Relaxed structures from a DFT study of gaseous Ga(tBu); name: (tert-butyl)gallium

They can include metastable forms and fragments. An ion may have rearranged or come apart. Learned potentials proposed many of the starting structures.

The neutral form of Ga(tBu) (4 C, 1 Ga and 9 H atoms, singlet), relaxed in ωB97X-D3(BJ):
14
pbc="F F F"
Ga 2.298 -0.613 -0.313
C 0.025 1.103 -0.956
C 0.339 -0.089 -0.047
C -0.532 -1.292 -0.417
C 0.137 0.289 1.424
H 0.183 0.861 -2.023
H -1.029 1.428 -0.854
H 0.655 1.979 -0.722
H -0.31 -2.173 0.213
H -1.611 -1.071 -0.29
H -0.39 -1.597 -1.469
H 0.378 -0.549 2.103
H 0.77 1.145 1.721
H -0.913 0.579 1.631

The cation of Ga(tBu) (4 C, 1 Ga and 9 H atoms, charge +1, doublet), relaxed in ωB97X-D3(BJ):
14
pbc="F F F"
Ga -0.111 1.616 1.773
C 1.182 -0.72 0.553
C -0.006 0.093 0.102
C -1.365 -0.55 0.238
C 0.201 1.006 -1.081
H 1.015 -1.22 1.521
H 1.356 -1.524 -0.189
H 2.111 -0.13 0.597
H -2.191 0.158 0.065
H -1.504 -1.051 1.209
H -1.457 -1.336 -0.537
H 0.272 0.383 -1.994
H 1.141 1.578 -1.02
H -0.642 1.697 -1.24
